Relaxed point defects in TeCa3SeS (P63mc)

Each is one defect in a periodic cell, named by the atoms that it adds and removes. Nearby atoms may have rearranged, and its site needn't be the most stable one. Unless it was free, the lattice is the bulk crystal's, which may come from another functional.

One S vacancy (Ca42S13Se14Te14, charge +2), loosely relaxed in r2SCAN+rVV10:
83
Lattice="8.418 7.2902 0 10.5225 -3.6451 0 4.209 0 -20.9173" pbc="T T T"
Ca 10.514 -1.225 -18.99
Ca 14.732 -1.213 -18.974
Ca 12.625 2.399 -19.019
Ca 16.83 2.444 -18.994
Ca 21.076 2.445 -19.018
Ca 8.394 2.451 -19.019
Ca 14.745 6.076 -18.992
Se 10.449 1.246 -17.319
Se 19.003 1.266 -17.318
Se 12.641 4.782 -17.316
Se 16.837 4.86 -17.269
Se 12.681 -2.397 -17.184
Se 6.26 1.246 -17.185
Se 14.735 1.154 -17.181
Ca 4.21 -0.233 -15.7
Ca 12.422 0.118 -15.701
Ca 17.041 0.118 -15.699
Ca 8.389 -0.004 -15.6
Ca 10.523 3.646 -15.601
Ca 14.754 3.624 -15.598
Ca 18.951 3.678 -15.598
S 6.303 -1.2 -13.99
S 10.542 -1.208 -13.988
S 8.399 2.429 -13.999
S 12.641 2.417 -14.002
S 16.832 2.41 -13.988
S 10.528 6.095 -14.004
Ca 10.559 1.226 -12.405
Ca 8.408 4.831 -12.402
Ca 12.603 4.884 -12.406
Ca 16.834 4.858 -12.404
Ca 12.414 -2.552 -12.301
Ca 6.525 1.094 -12.302
Ca 14.734 1.457 -12.302
Te 12.682 -0.022 -10.538
Te 16.791 -0.034 -10.535
Te 4.206 0.063 -10.54
Te 10.52 3.646 -10.46
Te 8.508 -0.038 -10.398
Te 18.863 3.599 -10.397
Te 14.72 3.739 -10.397
Ca 12.62 -2.427 -8.465
Ca 6.317 1.21 -8.464
Ca 10.573 1.229 -8.459
Ca 14.736 1.219 -8.464
Ca 8.403 4.816 -8.462
Ca 12.591 4.899 -8.462
Ca 16.836 4.859 -8.39
Se 6.294 -1.203 -6.808
Se 10.543 -1.205 -6.806
Se 4.21 2.43 -6.832
Se 8.421 2.412 -6.821
Se 12.644 2.445 -6.821
Se 16.834 2.406 -6.806
Se 10.504 6.084 -6.821
Ca 4.2 0.007 -5.106
Ca 8.418 -0.001 -5.104
Ca 12.636 0.007 -5.106
Ca 6.313 3.635 -5.103
Ca 10.522 3.645 -5.113
Ca 14.734 3.646 -5.104
Ca 18.94 3.644 -5.105
S 8.419 -2.43 -3.541
S 12.627 -2.428 -3.538
S 6.311 1.213 -3.536
S 10.523 1.219 -3.542
S 14.732 1.218 -3.536
S 8.423 4.857 -3.54
S 12.625 4.86 -3.544
Ca 6.31 -1.217 -1.984
Ca 10.523 -1.212 -1.984
Ca 4.206 2.437 -1.979
Ca 8.416 2.425 -1.979
Ca 12.627 2.435 -1.98
Ca 16.844 2.43 -1.983
Ca 10.527 6.072 -1.982
Te 0.019 0.01 -0.004
Te 4.208 0.002 -0.002
Te 8.415 -0.023 -0.003
Te 12.61 0.01 -0.003
Te 6.314 3.649 -0.014
Te 10.519 3.645 -0.001
Te 14.739 3.647 -0.001

One S vacancy (Ca42S13Se14Te14, charge +1, atomic moments summing to 0.2 μB), loosely relaxed in r2SCAN+rVV10:
83
Lattice="8.418 7.2902 0 10.5225 -3.6451 0 4.209 0 -20.9173" pbc="T T T"
Ca 10.52 -1.221 -18.978
Ca 14.733 -1.214 -18.968
Ca 8.404 2.435 -18.989
Ca 12.631 2.417 -18.987
Ca 16.829 2.437 -18.98
Ca 21.059 2.441 -18.987
Ca 14.74 6.079 -18.978
Se 10.496 1.226 -17.292
Se 18.961 1.234 -17.292
Se 12.633 4.835 -17.29
Se 16.836 4.86 -17.276
Se 12.652 -2.413 -17.233
Se 6.288 1.23 -17.234
Se 14.734 1.187 -17.234
Ca 4.209 -0.108 -15.628
Ca 8.402 -0.002 -15.589
Ca 12.531 0.059 -15.629
Ca 16.932 0.056 -15.627
Ca 10.522 3.647 -15.588
Ca 14.744 3.634 -15.587
Ca 18.945 3.663 -15.588
S 6.312 -1.212 -13.991
S 10.527 -1.211 -13.992
S 8.414 2.431 -13.995
S 12.629 2.429 -13.997
S 16.838 2.424 -13.991
S 10.522 6.081 -13.998
Ca 12.528 -2.487 -12.377
Ca 6.413 1.158 -12.375
Ca 10.541 1.221 -12.41
Ca 14.731 1.327 -12.376
Ca 8.413 4.845 -12.41
Ca 12.616 4.874 -12.412
Ca 16.836 4.859 -12.409
Te 4.209 0.03 -10.498
Te 12.653 -0.012 -10.498
Te 16.812 -0.015 -10.496
Te 10.523 3.647 -10.458
Te 8.455 -0.012 -10.433
Te 18.912 3.625 -10.43
Te 14.726 3.684 -10.434
Ca 12.626 -2.427 -8.483
Ca 6.315 1.214 -8.482
Ca 10.549 1.221 -8.482
Ca 14.732 1.217 -8.483
Ca 8.41 4.837 -8.482
Ca 12.611 4.881 -8.484
Ca 16.835 4.861 -8.446
Se 6.304 -1.209 -6.809
Se 10.531 -1.21 -6.809
Se 4.21 2.431 -6.819
Se 8.421 2.422 -6.816
Se 12.635 2.439 -6.816
Se 16.835 2.42 -6.809
Se 10.514 6.079 -6.817
Ca 4.204 0.003 -5.11
Ca 8.418 0.002 -5.109
Ca 12.632 0.005 -5.111
Ca 6.315 3.64 -5.109
Ca 10.523 3.645 -5.113
Ca 14.732 3.646 -5.108
Ca 18.941 3.644 -5.11
S 8.419 -2.429 -3.537
S 12.627 -2.427 -3.535
S 6.312 1.215 -3.533
S 10.524 1.217 -3.536
S 14.733 1.215 -3.533
S 8.421 4.859 -3.534
S 12.627 4.86 -3.536
Ca 6.313 -1.215 -1.974
Ca 10.523 -1.214 -1.974
Ca 4.208 2.433 -1.969
Ca 8.417 2.427 -1.971
Ca 12.628 2.433 -1.972
Ca 16.84 2.432 -1.973
Ca 10.526 6.076 -1.974
Te 0.012 0.005 -0.005
Te 4.209 -0.001 -0.004
Te 8.418 -0.012 -0.003
Te 12.618 0.004 -0.005
Te 6.315 3.648 -0.006
Te 10.52 3.647 -0.005
Te 14.735 3.646 -0.002

One Se vacancy (Ca42S14Se13Te14, charge +2), loosely relaxed in r2SCAN+rVV10:
83
Lattice="8.418 7.2902 0 10.5225 -3.6451 0 4.209 0 -20.9173" pbc="T T T"
Te 12.622 -0.002 -20.915
Te 14.735 3.648 -20.904
Ca 8.42 2.432 -18.952
Ca 10.523 -1.216 -18.938
Ca 14.733 -1.214 -18.941
Ca 12.623 2.437 -18.943
Ca 16.836 2.423 -18.939
Ca 21.049 2.43 -18.943
Ca 14.739 6.078 -18.938
Se 12.628 -2.43 -17.273
Se 6.317 1.216 -17.274
Se 10.524 1.219 -17.271
Se 14.73 1.216 -17.272
Se 18.944 1.213 -17.27
Se 12.627 4.864 -17.268
Se 16.839 4.86 -17.269
Ca 4.207 0.009 -15.592
Ca 8.421 0.004 -15.593
Ca 12.632 0.001 -15.593
Ca 16.836 -0.007 -15.593
Ca 10.523 3.645 -15.588
Ca 14.733 3.648 -15.593
Ca 18.941 3.644 -15.593
S 6.3 -1.202 -13.999
S 10.539 -1.207 -13.999
S 14.732 -1.213 -13.981
S 8.421 2.419 -13.987
S 12.641 2.44 -13.991
S 16.835 2.41 -14
S 10.511 6.081 -13.99
Ca 12.622 -2.429 -12.473
Ca 6.316 1.212 -12.472
Ca 10.566 1.229 -12.47
Ca 14.736 1.22 -12.471
Ca 8.41 4.822 -12.466
Ca 12.598 4.889 -12.468
Ca 16.836 4.858 -12.527
Te 8.501 -0.037 -10.517
Te 10.522 3.645 -10.461
Te 18.873 3.601 -10.518
Te 14.727 3.727 -10.518
Te 12.669 -0.018 -10.408
Te 4.208 0.05 -10.404
Te 6.279 3.618 -10.409
Ca 12.449 -2.531 -8.633
Ca 6.49 1.116 -8.631
Ca 14.735 1.416 -8.634
Ca 10.548 1.225 -8.514
Ca 8.415 4.837 -8.517
Ca 12.61 4.875 -8.517
Ca 16.837 4.858 -8.515
Se 6.291 -1.179 -6.818
Se 10.567 -1.209 -6.817
Se 8.374 2.431 -6.808
Se 12.652 2.39 -6.807
Se 16.82 2.388 -6.817
Se 10.548 6.118 -6.806
Ca 8.391 -0.001 -5.099
Ca 10.524 3.645 -5.099
Ca 14.748 3.624 -5.101
Ca 18.954 3.671 -5.098
Ca 4.212 -0.193 -4.975
Ca 12.458 0.097 -4.974
Ca 6.483 3.743 -4.977
S 12.676 -2.4 -3.61
S 6.266 1.243 -3.61
S 14.736 1.159 -3.612
S 8.419 -2.431 -3.55
S 10.47 1.24 -3.51
S 12.635 4.801 -3.512
S 8.467 4.894 -3.511
Ca 6.33 -1.224 -1.927
Ca 10.506 -1.223 -1.926
Ca 4.211 2.431 -1.946
Ca 8.414 2.438 -1.904
Ca 12.625 2.421 -1.906
Ca 16.838 2.451 -1.923
Ca 10.535 6.078 -1.908
Te 0.011 0.003 -0.001
Te 4.222 -0.001 -0.006
Te 12.623 -0.012 -0.009
Te 14.732 3.642 0.001
Te 6.307 3.655 -0.011

One Se vacancy (Ca42S14Se13Te14, charge +1, atomic moments summing to 0.2 μB), loosely relaxed in r2SCAN+rVV10:
83
Lattice="8.418 7.2902 0 10.5225 -3.6451 0 4.209 0 -20.9173" pbc="T T T"
Ca 10.523 -1.216 -18.952
Ca 14.731 -1.215 -18.953
Ca 8.42 2.431 -18.955
Ca 12.626 2.434 -18.954
Ca 16.836 2.428 -18.954
Ca 21.049 2.431 -18.952
Ca 14.736 6.077 -18.952
Se 12.627 -2.429 -17.276
Se 6.315 1.216 -17.277
Se 10.525 1.216 -17.275
Se 14.733 1.216 -17.277
Se 18.942 1.215 -17.275
Se 12.629 4.863 -17.274
Se 16.838 4.86 -17.276
Ca 4.208 0.004 -15.586
Ca 8.42 0.001 -15.587
Ca 12.631 0.002 -15.586
Ca 16.837 -0.002 -15.586
Ca 10.523 3.646 -15.584
Ca 14.734 3.647 -15.586
Ca 18.94 3.645 -15.587
S 6.308 -1.209 -13.997
S 10.531 -1.212 -13.998
S 14.733 -1.214 -13.991
S 8.42 2.426 -13.991
S 12.634 2.435 -13.992
S 16.836 2.422 -13.996
S 10.519 6.078 -13.992
Ca 16.837 4.86 -12.467
Ca 12.628 -2.428 -12.446
Ca 6.314 1.216 -12.445
Ca 10.541 1.218 -12.441
Ca 14.735 1.214 -12.445
Ca 8.414 4.845 -12.439
Ca 12.618 4.874 -12.44
Te 8.439 -0.008 -10.478
Te 10.525 3.645 -10.465
Te 18.925 3.635 -10.479
Te 14.732 3.666 -10.479
Te 4.208 0.024 -10.436
Te 12.648 -0.009 -10.438
Te 6.296 3.633 -10.435
Ca 12.569 -2.463 -8.546
Ca 6.373 1.18 -8.547
Ca 10.533 1.219 -8.512
Ca 14.732 1.282 -8.546
Ca 8.419 4.851 -8.513
Ca 12.621 4.866 -8.512
Ca 16.838 4.858 -8.511
Se 6.306 -1.195 -6.818
Se 10.548 -1.215 -6.817
Se 8.395 2.432 -6.814
Se 12.637 2.41 -6.812
Se 16.829 2.408 -6.817
Se 10.534 6.098 -6.813
Ca 4.21 -0.071 -5.067
Ca 8.411 -0.002 -5.11
Ca 12.564 0.037 -5.066
Ca 10.524 3.647 -5.111
Ca 14.74 3.637 -5.113
Ca 6.379 3.683 -5.066
Ca 18.945 3.657 -5.11
S 12.651 -2.416 -3.57
S 6.292 1.227 -3.571
S 14.733 1.19 -3.57
S 8.418 -2.431 -3.541
S 10.517 1.218 -3.533
S 8.425 4.866 -3.532
S 12.631 4.853 -3.537
Ca 4.211 2.431 -1.954
Ca 6.323 -1.218 -1.944
Ca 10.516 -1.22 -1.945
Ca 8.418 2.43 -1.939
Ca 12.63 2.433 -1.938
Ca 16.835 2.441 -1.943
Ca 10.526 6.077 -1.941
Te 0.007 0.002 -0.002
Te 4.216 0.001 -0.004
Te 8.416 0 0
Te 12.627 -0.007 -0.003
Te 10.523 3.648 0.001
Te 14.735 3.643 0.001
Te 6.311 3.65 -0.005

One Te vacancy (Ca42S14Se14Te13, charge +2), relaxed in r2SCAN+rVV10:
83
Lattice="8.418 7.2902 0 10.5225 -3.6451 0 4.209 0 -20.9173" pbc="T T T"
Ca 10.534 -1.217 -18.942
Ca 8.417 2.419 -18.942
Ca 12.625 2.434 -18.941
Ca 16.837 2.426 -18.946
Ca 14.73 -1.083 -18.812
Ca 20.928 2.357 -18.816
Ca 14.854 6.01 -18.814
Se 12.654 -2.448 -17.311
Se 6.29 1.2 -17.312
Se 10.525 1.214 -17.292
Se 12.63 4.889 -17.314
Se 18.897 1.184 -17.244
Se 14.73 1.268 -17.246
Se 16.887 4.833 -17.245
Ca 4.212 0 -15.537
Ca 8.434 0.007 -15.534
Ca 12.616 0.006 -15.534
Ca 16.825 -0.005 -15.512
Ca 10.525 3.628 -15.534
Ca 18.953 3.634 -15.511
Ca 14.737 3.657 -15.511
S 6.32 -1.207 -14
S 10.531 -1.217 -13.999
S 14.724 -1.216 -13.999
S 8.416 2.424 -13.999
S 12.626 2.435 -13.999
S 16.838 2.428 -13.984
S 10.531 6.066 -13.999
Ca 12.63 -2.433 -12.404
Ca 6.312 1.213 -12.403
Ca 10.524 1.214 -12.402
Ca 14.732 1.215 -12.402
Ca 8.421 4.856 -12.403
Ca 12.632 4.861 -12.402
Ca 16.838 4.859 -12.402
Te 4.208 0.003 -10.457
Te 8.418 -0.002 -10.458
Te 12.63 -0.001 -10.459
Te 6.318 3.645 -10.458
Te 10.525 3.644 -10.461
Te 14.735 3.644 -10.456
Te 18.944 3.642 -10.46
Ca 12.621 -2.431 -8.513
Ca 6.315 1.214 -8.519
Ca 10.523 1.211 -8.517
Ca 14.736 1.213 -8.516
Ca 8.424 4.863 -8.514
Ca 12.626 4.861 -8.517
Ca 16.841 4.853 -8.514
Se 6.32 -1.217 -6.81
Se 10.514 -1.216 -6.802
Se 4.208 2.425 -6.81
Se 8.417 2.434 -6.81
Se 12.628 2.428 -6.821
Se 16.842 2.42 -6.802
Se 10.529 6.081 -6.802
Ca 4.227 0.006 -5.159
Ca 8.404 0.009 -5.158
Ca 12.625 -0.001 -5.175
Ca 6.314 3.624 -5.157
Ca 10.527 3.644 -5.174
Ca 14.732 3.639 -5.175
Ca 18.942 3.643 -5.144
S 8.45 -2.452 -3.483
S 12.597 -2.449 -3.482
S 6.315 1.212 -3.511
S 14.696 1.19 -3.547
S 10.522 1.255 -3.545
S 12.666 4.838 -3.547
S 8.421 4.895 -3.48
Ca 10.52 -1.085 -2.104
Ca 16.721 2.357 -2.102
Ca 10.643 6.01 -2.102
Ca 6.324 -1.217 -1.979
Ca 4.209 2.416 -1.979
Ca 8.414 2.436 -1.981
Ca 12.628 2.428 -1.975
Te 8.464 -0.075 -0.001
Te 12.564 -0.078 -0.002
Te 4.129 -0.008 0
Te 14.82 3.623 -0.001
Te 6.358 3.718 0.001
Te 10.495 3.731 0

One Te vacancy (Ca42S14Se14Te13, charge +1, atomic moments summing to 0.2 μB), relaxed in r2SCAN+rVV10:
83
Lattice="8.418 7.2902 0 10.5225 -3.6451 0 4.209 0 -20.9173" pbc="T T T"
Te 19.003 3.63 -20.915
Ca 10.512 -1.216 -18.951
Ca 16.838 2.425 -18.956
Ca 14.727 -1.203 -18.914
Ca 8.428 2.434 -18.948
Ca 12.633 2.42 -18.95
Ca 21.035 2.418 -18.911
Ca 14.751 6.07 -18.912
Se 12.635 -2.438 -17.287
Se 6.304 1.212 -17.29
Se 10.525 1.213 -17.279
Se 14.737 1.212 -17.278
Se 18.942 1.215 -17.275
Se 12.633 4.87 -17.289
Se 16.836 4.855 -17.276
Ca 4.212 -0.001 -15.553
Ca 8.422 0 -15.561
Ca 12.628 0.002 -15.559
Ca 16.837 0.001 -15.553
Ca 10.524 3.64 -15.559
Ca 14.736 3.642 -15.554
Ca 18.94 3.64 -15.554
S 10.527 -1.217 -13.998
S 14.731 -1.217 -13.993
S 8.418 2.426 -13.997
S 12.628 2.432 -13.995
S 16.837 2.429 -13.99
S 10.526 6.073 -13.993
S 14.735 6.074 -13.994
Ca 12.628 -2.432 -12.41
Ca 6.314 1.213 -12.411
Ca 10.524 1.212 -12.412
Ca 14.733 1.213 -12.413
Ca 8.42 4.858 -12.414
Ca 12.631 4.86 -12.41
Ca 16.838 4.859 -12.411
Te 4.209 0 -10.457
Te 8.419 0 -10.458
Te 12.631 0.001 -10.458
Te 6.317 3.645 -10.458
Te 10.525 3.644 -10.461
Te 14.735 3.64 -10.455
Te 18.942 3.641 -10.458
Ca 12.626 -2.431 -8.507
Ca 6.314 1.212 -8.505
Ca 10.525 1.213 -8.507
Ca 14.733 1.212 -8.505
Ca 8.423 4.86 -8.506
Ca 12.628 4.859 -8.507
Ca 16.839 4.857 -8.507
Se 6.317 -1.22 -6.807
Se 10.523 -1.216 -6.809
Se 4.208 2.427 -6.807
Se 8.421 2.43 -6.809
Se 12.628 2.43 -6.813
Se 16.837 2.427 -6.811
Se 10.526 6.074 -6.808
Ca 4.215 0.001 -5.132
Ca 8.417 0.001 -5.132
Ca 12.629 0.003 -5.134
Ca 6.317 3.639 -5.133
Ca 10.526 3.638 -5.133
Ca 14.73 3.641 -5.132
Ca 18.94 3.642 -5.135
S 8.43 -2.439 -3.508
S 12.613 -2.436 -3.509
S 6.316 1.213 -3.523
S 10.526 1.207 -3.519
S 14.737 1.215 -3.522
S 8.423 4.873 -3.507
S 12.623 4.86 -3.523
Ca 6.304 -1.216 -1.966
Ca 10.52 -1.2 -2.003
Ca 4.219 2.431 -1.97
Ca 8.422 2.421 -1.967
Ca 12.63 2.427 -1.964
Ca 16.822 2.418 -2.007
Ca 10.544 6.068 -2.005
Te 8.432 -0.057 0
Te 12.597 -0.053 0
Te 4.151 0.013 0.001
Te 6.352 3.693 0.001
Te 10.507 3.696 0.001

One Ca vacancy (Ca41S14Se14Te14, charge -2), relaxed in r2SCAN+rVV10:
83
Lattice="8.418 7.2902 0 10.5225 -3.6451 0 4.209 0 -20.9173" pbc="T T T"
Ca 14.734 -1.268 -18.868
Ca 10.516 -1.209 -18.932
Ca 8.428 2.431 -18.931
Ca 12.626 2.421 -18.929
Ca 16.837 2.43 -18.94
Ca 21.09 2.458 -18.868
Ca 14.686 6.099 -18.869
Se 12.568 -2.393 -17.312
Se 6.374 1.247 -17.312
Se 10.524 1.214 -17.26
Se 14.746 1.215 -17.283
Se 18.934 1.224 -17.284
Se 12.626 4.793 -17.312
Se 16.831 4.85 -17.283
Ca 8.361 -0.009 -15.582
Ca 12.665 -0.043 -15.581
Ca 16.801 -0.046 -15.575
Ca 19 3.638 -15.577
Ca 10.542 3.699 -15.582
Ca 14.709 3.699 -15.576
S 10.547 -1.213 -13.993
S 8.408 2.41 -13.991
S 16.837 2.431 -14
S 12.611 2.452 -13.991
S 14.733 -1.072 -13.925
S 10.398 6.006 -13.923
S 14.857 6.003 -13.924
Ca 12.688 -2.459 -12.536
Ca 6.256 1.178 -12.539
Ca 10.521 1.215 -12.459
Ca 12.624 4.93 -12.538
Ca 14.728 1.252 -12.442
Ca 8.387 4.841 -12.439
Ca 16.869 4.845 -12.439
Te 4.209 0.003 -10.458
Te 8.411 0.014 -10.46
Te 12.617 -0.009 -10.458
Te 10.537 3.644 -10.459
Te 6.298 3.626 -10.442
Te 18.962 3.645 -10.444
Te 14.719 3.662 -10.44
Ca 12.629 -2.426 -8.522
Ca 6.316 1.209 -8.521
Ca 10.522 1.215 -8.523
Ca 14.722 1.218 -8.521
Ca 8.418 4.852 -8.523
Ca 12.62 4.862 -8.521
Ca 16.844 4.865 -8.523
Se 6.314 -1.216 -6.809
Se 10.525 -1.213 -6.806
Se 4.21 2.43 -6.808
Se 8.418 2.428 -6.806
Se 12.624 2.433 -6.806
Se 16.836 2.43 -6.81
Se 10.522 6.076 -6.808
Ca 4.21 0 -5.119
Ca 8.42 -0.001 -5.117
Ca 12.627 0.002 -5.119
Ca 6.314 3.647 -5.119
Ca 10.522 3.644 -5.118
Ca 14.732 3.644 -5.121
Ca 18.939 3.646 -5.12
S 8.417 -2.431 -3.543
S 12.628 -2.43 -3.544
S 6.314 1.215 -3.544
S 10.523 1.215 -3.542
S 14.732 1.215 -3.546
S 8.419 4.861 -3.544
S 12.628 4.86 -3.547
Ca 6.311 -1.216 -1.944
Ca 10.526 -1.215 -1.948
Ca 4.21 2.434 -1.944
Ca 8.42 2.43 -1.944
Ca 12.629 2.431 -1.948
Ca 16.835 2.431 -1.947
Ca 10.524 6.075 -1.948
Te 10.524 -3.645 -0.018
Te 4.196 -0.004 -0.015
Te 8.43 -0.009 -0.016
Te 12.616 -0.002 -0.009
Te 14.739 3.633 -0.01
Te 6.315 3.657 -0.014
Te 10.527 3.656 -0.012

S in place of one Ca atom (Ca41S15Se14Te14, charge +2), relaxed in r2SCAN+rVV10:
84
Lattice="8.418 7.2902 0 10.5225 -3.6451 0 4.209 0 -20.9173" pbc="T T T"
Ca 14.718 -1.283 -18.9
Ca 10.6 -1.204 -18.893
Ca 12.667 2.376 -18.898
Ca 16.847 2.497 -18.898
Ca 20.995 2.48 -18.896
Ca 14.68 6.047 -18.909
Ca 8.42 2.404 -18.771
Se 6.308 1.191 -17.261
Se 10.541 1.211 -17.252
Se 14.759 1.191 -17.275
Se 18.929 1.218 -17.267
Se 12.595 4.841 -17.28
Se 16.843 4.888 -17.269
Se 12.634 -2.434 -17.228
Ca 14.732 3.641 -15.564
Ca 4.207 -0.024 -15.536
Ca 8.421 -0.015 -15.534
Ca 12.647 0 -15.53
Ca 16.829 -0.003 -15.54
Ca 10.528 3.649 -15.538
Ca 18.929 3.65 -15.535
S 10.525 -1.216 -13.993
S 14.737 -1.225 -13.996
S 8.417 2.426 -14.007
S 12.632 2.431 -14.003
S 16.832 2.428 -14.002
S 10.518 6.068 -13.996
S 14.731 6.064 -14.001
Ca 12.629 -2.434 -12.439
Ca 6.317 1.212 -12.442
Ca 10.525 1.218 -12.443
Ca 14.733 1.216 -12.441
Ca 8.414 4.858 -12.441
Ca 12.632 4.856 -12.436
Ca 16.834 4.856 -12.436
Te 4.206 -0.014 -10.479
Te 8.411 -0.01 -10.482
Te 12.619 -0.018 -10.481
Te 6.302 3.631 -10.48
Te 10.513 3.632 -10.483
Te 14.726 3.625 -10.474
Te 18.934 3.627 -10.479
Ca 12.635 -2.434 -8.475
Ca 6.316 1.227 -8.473
Ca 10.523 1.218 -8.478
Ca 14.723 1.214 -8.472
Ca 8.42 4.865 -8.478
Ca 12.629 4.86 -8.479
Ca 16.839 4.863 -8.479
Se 6.303 -1.201 -6.858
Se 10.541 -1.211 -6.856
Se 16.831 2.417 -6.856
Se 4.209 2.432 -6.834
Se 12.612 2.421 -6.845
Se 8.415 2.451 -6.847
Se 10.541 6.071 -6.847
Ca 8.436 0.011 -5.194
Ca 18.943 3.63 -5.19
Ca 10.519 3.65 -5.171
Ca 14.719 3.661 -5.192
Ca 12.69 -0.034 -5.062
Ca 4.212 0.076 -5.062
Ca 6.252 3.617 -5.063
S 12.517 -2.5 -3.593
S 8.423 -2.422 -3.601
S 6.435 1.16 -3.6
S 10.563 1.207 -3.564
S 14.722 1.356 -3.598
S 8.392 4.835 -3.557
S 12.614 4.905 -3.567
Ca 10.526 -1.286 -2.112
Ca 6.385 -1.17 -2.117
Ca 8.441 2.362 -2.118
Ca 12.664 2.498 -2.126
Ca 16.772 2.481 -2.126
Ca 10.469 6.091 -2.104
S 4.202 2.463 -0.615
Te 12.556 0.069 -0.065
Te 6.37 3.699 -0.067
Te 4.244 -0.166 -0.04
Te 8.506 -0.008 -0.003
Te 10.493 3.628 -0.021
Te 14.674 3.71 -0.01
Te 8.373 7.218 -0.009

S in place of one Ca atom (Ca41S15Se14Te14, charge -2), relaxed in r2SCAN+rVV10:
84
Lattice="8.418 7.2902 0 10.5225 -3.6451 0 4.209 0 -20.9173" pbc="T T T"
Ca 10.475 -1.228 -18.977
Ca 12.61 2.423 -18.968
Ca 16.813 2.407 -18.961
Ca 8.394 2.457 -19.008
Ca 14.71 -1.284 -18.899
Ca 21.063 2.443 -18.876
Ca 14.668 6.073 -18.903
Se 6.391 1.233 -17.431
Se 10.429 1.243 -17.35
Se 12.526 -2.393 -17.34
Se 14.716 1.191 -17.33
Se 18.89 1.199 -17.293
Se 12.608 4.78 -17.323
Se 16.807 4.831 -17.311
Ca 12.447 0.04 -15.751
Ca 16.745 -0.165 -15.571
Ca 8.302 -0.03 -15.604
Ca 14.705 3.643 -15.603
Ca 18.963 3.613 -15.596
Ca 10.507 3.691 -15.601
S 4.623 1.068 -14.333
S 10.523 -1.228 -14.026
S 14.408 -0.644 -14.007
S 8.427 2.364 -13.989
S 16.835 2.382 -14.005
S 12.599 2.456 -14.005
S 10.325 5.947 -13.942
S 14.921 5.882 -13.905
Ca 12.769 -2.507 -12.622
Ca 12.604 4.966 -12.573
Ca 10.561 1.184 -12.47
Ca 6.461 1.046 -12.386
Ca 8.372 4.79 -12.443
Ca 16.938 4.788 -12.438
Ca 14.739 1.428 -12.335
Te 12.651 -0.031 -10.469
Te 6.291 3.597 -10.46
Te 10.556 3.619 -10.471
Te 19.005 3.615 -10.454
Te 8.514 -0.055 -10.396
Te 4.232 -0.012 -10.427
Te 14.738 3.72 -10.389
Ca 12.647 -2.441 -8.526
Ca 6.342 1.182 -8.509
Ca 10.577 1.209 -8.511
Ca 14.733 1.204 -8.517
Ca 8.435 4.824 -8.54
Ca 16.89 4.819 -8.493
Ca 12.613 4.856 -8.507
Se 6.33 -1.237 -6.808
Se 10.546 -1.231 -6.802
Se 4.226 2.412 -6.813
Se 8.435 2.409 -6.818
Se 12.645 2.42 -6.8
Se 16.852 2.397 -6.813
Se 10.522 6.057 -6.809
Ca 4.214 -0.02 -5.128
Ca 8.428 -0.017 -5.126
Ca 12.636 -0.019 -5.123
Ca 6.325 3.622 -5.126
Ca 10.524 3.627 -5.125
Ca 14.744 3.628 -5.124
Ca 18.949 3.626 -5.124
S 8.419 -2.448 -3.56
S 2.106 1.198 -3.559
S 6.315 1.196 -3.562
S 10.524 1.198 -3.56
S 14.734 1.198 -3.565
S 8.419 4.843 -3.56
S 12.626 4.842 -3.565
Ca 6.304 -1.235 -1.967
Ca 10.512 -1.235 -1.97
Ca 4.204 2.419 -1.971
Ca 8.415 2.412 -1.969
Ca 12.623 2.42 -1.974
Ca 16.828 2.42 -1.97
Ca 10.513 6.061 -1.97
Te 4.183 -0.02 -0.054
Te 12.589 -0.009 -0.058
Te 6.311 3.651 -0.051
Te 8.412 -0.021 -0.038
Te 10.516 3.642 -0.04
Te 14.723 3.615 -0.032
Te 18.921 3.625 -0.037
